Relaxed structures: Pm-3m PrCd(110) on P63/mmc CuScO2(11-20)

3 cells of PrCd(110) on 1 of CuScO2(11-20), with [1-10] along [1-100]; the film is strained by +2.2% and −1.5% in the plane and +0.3% along its normal. The learned potential PET-MAD placed the film on the substrate, for up to three pairs of terminations. DFT then relaxed up to 6 Å on each side of the interface, with the rest of the substrate held and the rest of the film rigid, and the same atoms of each slab alone.

The interface (15 Cd, 24 Cu, 48 O, 15 Pr and 24 Sc atoms), relaxed in r2SCAN+rVV10:
126
Lattice="5.5636 0 0 0 11.3781 0 0 0 44.8" pbc="T T F"
O 1.075 1.029 6.891
O 1.072 4.646 6.9
O 4.488 6.72 6.894
O 4.487 10.335 6.901
Cu 1.067 2.837 7.031
Sc 2.779 5.684 7.01
Cu 4.499 8.527 7.034
Sc 2.78 11.372 7.01
Sc 5.561 5.685 8.324
Sc 5.562 11.375 8.323
O 3.709 1.027 8.44
O 3.707 4.657 8.445
O 1.852 6.717 8.441
O 1.853 10.347 8.445
Cu 3.661 2.841 8.493
Cu 1.897 8.531 8.494
O 0.929 1.013 10.029
Cu 0.94 2.843 10.01
O 0.928 4.675 10.032
O 4.634 6.702 10.03
Cu 4.628 8.533 10.01
O 4.635 10.365 10.03
Sc 2.781 0.001 10.08
Sc 2.781 5.688 10.08
Sc 0 0 11.624
O 3.709 1.02 11.624
Cu 3.709 2.845 11.624
O 3.709 4.669 11.624
Sc 0 5.689 11.624
O 1.855 6.709 11.624
Cu 1.855 8.534 11.624
O 1.855 10.358 11.624
Sc 2.782 0 13.23
O 0.927 1.02 13.23
Cu 0.927 2.845 13.23
O 0.927 4.669 13.23
Sc 2.782 5.689 13.23
O 4.636 6.709 13.23
Cu 4.636 8.534 13.23
O 4.636 10.358 13.23
Sc 0 0 14.836
O 3.709 1.02 14.836
Cu 3.709 2.845 14.836
O 3.709 4.669 14.836
Sc 0 5.689 14.836
O 1.855 6.709 14.836
Cu 1.855 8.534 14.836
O 1.855 10.358 14.836
Sc 2.782 0 16.442
O 0.927 1.02 16.442
Cu 0.927 2.845 16.442
O 0.927 4.669 16.442
Sc 2.782 5.689 16.442
O 4.636 6.709 16.442
Cu 4.636 8.534 16.442
O 4.636 10.358 16.442
Sc 0 0 18.049
O 3.709 1.02 18.049
Cu 3.709 2.845 18.049
O 3.709 4.669 18.049
Sc 0 5.689 18.049
O 1.855 6.709 18.049
Cu 1.855 8.534 18.049
O 1.855 10.358 18.049
O 4.625 6.721 19.622
Cu 4.607 8.534 19.553
O 4.625 10.346 19.622
Sc 2.773 0.009 19.65
O 0.917 1.016 19.66
Cu 0.912 2.845 19.669
O 0.917 4.673 19.66
Sc 2.773 5.681 19.65
O 3.741 1.025 21.225
Cu 3.759 2.845 21.194
O 3.741 4.665 21.225
Sc 5.561 5.799 21.246
O 1.881 6.717 21.248
Cu 1.902 8.534 21.226
O 1.881 10.351 21.248
Sc 5.561 11.269 21.247
Cu 0.923 2.845 22.721
O 0.931 1.025 22.799
O 0.931 4.665 22.799
Sc 2.822 0.024 22.877
Sc 2.822 5.665 22.876
O 4.617 6.735 22.868
O 4.617 10.333 22.868
Cu 4.144 2.844 23.647
Cu 4.521 8.534 24.097
Sc 0.007 5.702 24.336
O 1.812 6.696 24.346
Cu 1.692 8.534 24.304
O 1.812 10.371 24.346
Sc 0.007 11.366 24.336
O 3.744 1.096 24.474
O 3.744 4.593 24.473
Pr 3.131 2.844 26.233
Pr 2.909 6.553 26.436
Pr 2.909 10.515 26.436
Cd 5.517 8.534 26.585
Cd 0.346 1.16 27.061
Cd 0.347 4.528 27.059
Cd 2.873 1.064 29.18
Cd 2.872 4.626 29.18
Cd 2.95 8.534 29.257
Pr 0.148 6.679 29.369
Pr 0.147 10.388 29.37
Pr 0.092 2.845 29.648
Cd 0.189 0.949 32.116
Pr 2.97 2.845 32.116
Cd 0.189 4.741 32.116
Pr 2.97 6.638 32.116
Cd 0.189 8.534 32.116
Pr 2.97 10.43 32.116
Pr 0.183 2.84 34.831
Pr 0.183 6.632 34.831
Pr 0.183 10.425 34.831
Cd 2.966 0.952 35.04
Cd 2.966 4.744 35.04
Cd 2.966 8.537 35.04
Cd 0.192 0.948 37.547
Cd 0.192 4.74 37.547
Cd 0.192 8.533 37.547
Pr 2.973 2.847 37.731
Pr 2.973 6.64 37.731
Pr 2.973 10.433 37.731

The strained slab of Pm-3m PrCd(110) alone (15 Cd and 15 Pr atoms), relaxed in r2SCAN+rVV10:
30
Lattice="5.5636 0 0 0 11.3781 0 0 0 25.6" pbc="T T F"
Cd 0.153 0.955 7.401
Cd 0.153 4.747 7.401
Cd 0.153 8.54 7.401
Pr 2.934 2.851 7.485
Pr 2.934 6.644 7.485
Pr 2.934 10.437 7.485
Cd 2.925 0.955 10.104
Pr 0.145 2.851 10.077
Cd 2.925 4.747 10.104
Pr 0.145 6.643 10.077
Cd 2.925 8.54 10.104
Pr 0.145 10.436 10.077
Cd 0.15 0.955 12.798
Pr 2.932 2.852 12.798
Cd 0.15 4.748 12.798
Pr 2.932 6.644 12.798
Cd 0.15 8.541 12.798
Pr 2.932 10.437 12.798
Pr 0.144 2.846 15.513
Pr 0.144 6.639 15.513
Pr 0.144 10.432 15.513
Cd 2.928 0.958 15.722
Cd 2.928 4.751 15.722
Cd 2.928 8.543 15.722
Cd 0.153 0.954 18.229
Cd 0.153 4.747 18.229
Cd 0.153 8.54 18.229
Pr 2.935 2.854 18.413
Pr 2.935 6.647 18.413
Pr 2.935 10.439 18.413
